Relaxed structures: In0.5625Ga0.4375As/In0.125Al0.75Ga0.125As0.6875Sb0.3125 on InP(001)

Each layer is strained to the substrate's lattice, and an alloy is one quasirandom cell.

A superlattice of the two layers (Al19As39Ga14In15Sb9), relaxed in r2SCAN:
96
Lattice="8.3226 0 0 0 8.3226 0 0 0 35.2522" pbc="T T T"
In 0.015 4.108 0.747
In 8.303 0.069 0.753
Ga 4.15 4.179 0.846
In 4.184 8.311 0.849
As 2.152 4.226 2.249
As 6.177 4.147 2.263
As 6.269 0.024 2.425
As 2.056 8.243 2.355
Ga 6.23 2.143 3.739
Ga 2.074 6.191 3.707
Ga 6.251 6.19 3.69
In 2.094 2.116 3.791
As 8.317 6.142 5.077
As 4.17 6.155 5.056
As 4.284 2.174 5.22
As 8.203 2.184 5.203
Ga 4.202 4.213 6.58
Ga 8.285 4.204 6.595
In 4.204 8.276 6.605
In 8.276 8.285 6.622
As 2.088 4.175 7.898
As 6.238 4.275 8.02
As 2.094 0.009 8.113
As 6.223 8.218 8.235
In 6.223 2.145 9.588
In 2.11 2.158 9.586
In 2.107 6.185 9.584
Ga 6.228 6.184 9.584
As 8.216 6.216 10.996
As 0.003 2.09 11.121
As 4.279 6.13 11.086
As 4.17 2.2 11.212
Ga 4.218 4.207 12.627
In 8.272 4.198 12.633
In 4.203 8.286 12.603
In 8.277 8.271 12.614
As 2.181 4.284 13.999
As 2.084 8.196 14.123
As 6.147 4.168 14.18
As 6.233 8.319 14.259
In 2.094 2.124 15.472
Ga 2.11 6.188 15.531
Ga 6.218 2.103 15.58
Ga 6.213 6.221 15.591
As 0.024 6.192 16.906
As 4.215 2.109 17.012
As 8.258 2.119 16.975
As 4.135 6.206 16.983
Al 0.071 8.299 18.22
Al 4.075 0.001 18.27
Al 4.159 4.151 18.408
Al 8.321 4.175 18.362
As 2.061 0.02 19.67
Sb 6.246 8.3 19.733
As 2.058 4.144 19.763
As 6.262 4.144 19.766
Al 1.999 2.042 21.139
Ga 2.084 6.282 21.072
Al 6.337 2.149 21.225
Al 6.22 6.129 21.202
As 0.023 1.965 22.625
Sb 4.15 2.069 22.696
Sb 0.033 6.336 22.677
Sb 4.107 6.253 22.753
In 0.086 4.05 24.19
Al 8.311 0.113 24.27
Al 4.043 4.135 24.291
Al 4.175 0.031 24.36
As 2.061 0.119 25.657
As 6.261 0.026 25.75
As 2.141 4.041 25.77
Sb 6.175 4.161 25.821
In 2.076 6.259 27.149
Al 2.089 2.059 27.177
Al 6.236 1.972 27.279
Ga 6.248 6.356 27.261
As 0.038 2.065 28.585
As 4.124 2.054 28.594
As 4.219 6.265 28.692
As 8.265 6.259 28.68
Al 0.097 0.021 29.992
Al 4.057 0.034 29.999
Al 4.166 4.122 29.995
Al 8.321 4.14 29.982
As 2.073 4.142 31.364
As 6.254 4.091 31.366
As 2.08 0.021 31.452
Sb 6.235 0.049 31.458
Al 2.01 2.11 32.842
Al 6.219 6.099 32.772
Ga 2.106 6.216 32.762
Al 6.332 2.205 32.966
As 0.041 2.101 34.325
Sb 0.001 6.239 34.28
Sb 4.137 2.182 34.434
Sb 4.166 6.148 34.389
